Relaxed surfaces of C3Ta2Mg2 (R-3m)

Miller indices refer to the conventional cell with roughly a = 3.1 Å, c = 30.3 Å. A slab's termination, or an adsorbate's site, needn't be the most stable one. Unless it was free, the lattice is the bulk crystal's, which may come from another functional.

A (0001) slab (3 C, 2 Mg and 2 Ta atoms), relaxed in RPBE:
7
Lattice="3.1434 0 0 -1.5717 2.7222 0 0 0 22.5144" pbc="T T F"
Mg 0 0 7.419
C 0 1.815 8.687
Ta 1.572 0.907 9.944
C 0 0 11.257
Ta 0 1.815 12.571
C 1.572 0.907 13.827
Mg 0 0 15.095

A (0001) slab with Cl added as an adsorbate (12 C, 1 Cl, 8 Mg and 8 Ta atoms), relaxed in RPBE with the first 16 atoms held:
29
Lattice="6.2867 0 0 -3.1434 5.4445 0 0 0 22.5144" pbc="T T F"
Mg 0 0 6.169
Mg 3.143 0 6.169
Mg -1.572 2.722 6.169
Mg 1.572 2.722 6.169
C 0 1.815 7.437
C 3.143 1.815 7.437
C -1.572 4.537 7.437
C 1.572 4.537 7.437
Ta 1.572 0.907 8.694
Ta 4.715 0.907 8.694
Ta 0 3.63 8.694
Ta 3.143 3.63 8.694
C 0 0 10.007
C 3.143 0 10.007
C -1.572 2.722 10.007
C 1.572 2.722 10.007
Ta 0 1.815 11.293
Ta 3.143 1.815 11.293
Ta -1.572 4.538 11.293
Ta 1.572 4.537 11.315
C 1.572 0.907 12.615
C 4.715 0.91 12.578
C -0.002 3.628 12.578
C 3.146 3.628 12.578
Mg -1.572 2.722 13.765
Mg 1.572 2.753 13.822
Mg 0.027 5.429 13.822
Mg 3.117 5.429 13.822
Cl 1.572 4.537 15.724

A (0001) slab with Cl added as an adsorbate (12 C, 1 Cl, 8 Mg and 8 Ta atoms), relaxed in RPBE with the first 16 atoms held:
29
Lattice="6.2867 0 0 -3.1434 5.4445 0 0 0 22.5144" pbc="T T F"
Mg 0 0 6.169
Mg 3.143 0 6.169
Mg -1.572 2.722 6.169
Mg 1.572 2.722 6.169
C 0 1.815 7.437
C 3.143 1.815 7.437
C -1.572 4.537 7.437
C 1.572 4.537 7.437
Ta 1.572 0.907 8.694
Ta 4.715 0.907 8.694
Ta 0 3.63 8.694
Ta 3.143 3.63 8.694
C 0 0 10.007
C 3.143 0 10.007
C -1.572 2.722 10.007
C 1.572 2.722 10.007
Ta 0.006 1.811 11.296
Ta 3.137 1.811 11.296
Ta -1.572 4.544 11.296
Ta 1.572 4.537 11.308
C 1.572 0.907 12.529
C 4.715 0.899 12.607
C 0.008 3.634 12.607
C 3.136 3.634 12.607
Mg 0.027 0.016 13.813
Mg 3.116 0.016 13.813
Mg -1.572 2.722 13.773
Mg 1.572 2.691 13.813
Cl 1.572 0.907 15.774

A (0001) slab with Cl added as an adsorbate (12 C, 1 Cl, 8 Mg and 8 Ta atoms), relaxed in RPBE with the first 16 atoms held:
29
Lattice="6.2867 0 0 -3.1434 5.4445 0 0 0 22.5144" pbc="T T F"
Mg 0 0 6.169
Mg 3.143 0 6.169
Mg -1.572 2.722 6.169
Mg 1.572 2.722 6.169
C 0 1.815 7.437
C 3.143 1.815 7.437
C -1.572 4.537 7.437
C 1.572 4.537 7.437
Ta 1.572 0.907 8.694
Ta 4.715 0.907 8.694
Ta 0 3.63 8.694
Ta 3.143 3.63 8.694
C 0 0 10.007
C 3.143 0 10.007
C -1.572 2.722 10.007
C 1.572 2.722 10.007
Ta 0 1.813 11.303
Ta 3.143 1.815 11.271
Ta -1.573 4.538 11.303
Ta 1.573 4.538 11.303
C 1.578 0.911 12.581
C 4.709 0.911 12.581
C 0 3.63 12.617
C 3.143 3.622 12.581
Mg 0 0 13.782
Mg 3.143 0.02 13.792
Mg 1.589 2.712 13.792
Mg 4.697 2.712 13.792
Cl 0 0 16.085

A (0001) slab with OH added as an adsorbate (12 C, 1 H, 8 Mg, 1 O and 8 Ta atoms), relaxed in RPBE with the first 16 atoms held:
30
Lattice="6.2867 0 0 -3.1434 5.4445 0 0 0 22.5144" pbc="T T F"
Mg 0 0 6.169
Mg 3.143 0 6.169
Mg -1.572 2.722 6.169
Mg 1.572 2.722 6.169
C 0 1.815 7.437
C 3.143 1.815 7.437
C -1.572 4.537 7.437
C 1.572 4.537 7.437
Ta 1.572 0.907 8.694
Ta 4.715 0.907 8.694
Ta 0 3.63 8.694
Ta 3.143 3.63 8.694
C 0 0 10.007
C 3.143 0 10.007
C -1.572 2.722 10.007
C 1.572 2.722 10.007
Ta 0 1.815 11.312
Ta 3.144 1.814 11.312
Ta -1.572 4.537 11.318
Ta 1.572 4.538 11.312
C 1.572 0.913 12.56
C 4.715 0.907 12.626
C 0.005 3.627 12.56
C 3.139 3.627 12.559
Mg 1.572 2.722 13.794
Mg -1.571 2.791 13.874
Mg -3.084 5.411 13.873
Mg -0.059 5.41 13.875
O -1.572 4.537 15.097
H -1.57 4.536 16.065

A (0001) slab with OH added as an adsorbate (12 C, 1 H, 8 Mg, 1 O and 8 Ta atoms), relaxed in RPBE with the first 16 atoms held:
30
Lattice="6.2867 0 0 -3.1434 5.4445 0 0 0 22.5144" pbc="T T F"
Mg 0 0 6.169
Mg 3.143 0 6.169
Mg -1.572 2.722 6.169
Mg 1.572 2.722 6.169
C 0 1.815 7.437
C 3.143 1.815 7.437
C -1.572 4.537 7.437
C 1.572 4.537 7.437
Ta 1.572 0.907 8.694
Ta 4.715 0.907 8.694
Ta 0 3.63 8.694
Ta 3.143 3.63 8.694
C 0 0 10.007
C 3.143 0 10.007
C -1.572 2.722 10.007
C 1.572 2.722 10.007
Ta -0.006 1.811 11.308
Ta 3.15 1.811 11.308
Ta -1.572 4.537 11.331
Ta 1.572 4.544 11.308
C 4.715 0.907 12.475
C 1.572 0.896 12.611
C -0.009 3.634 12.611
C 3.153 3.634 12.611
Mg 1.572 2.721 13.8
Mg 3.199 0.03 13.864
Mg 6.233 0.03 13.864
Mg 4.716 2.657 13.864
O 4.717 0.903 15.147
H 4.713 0.909 16.121
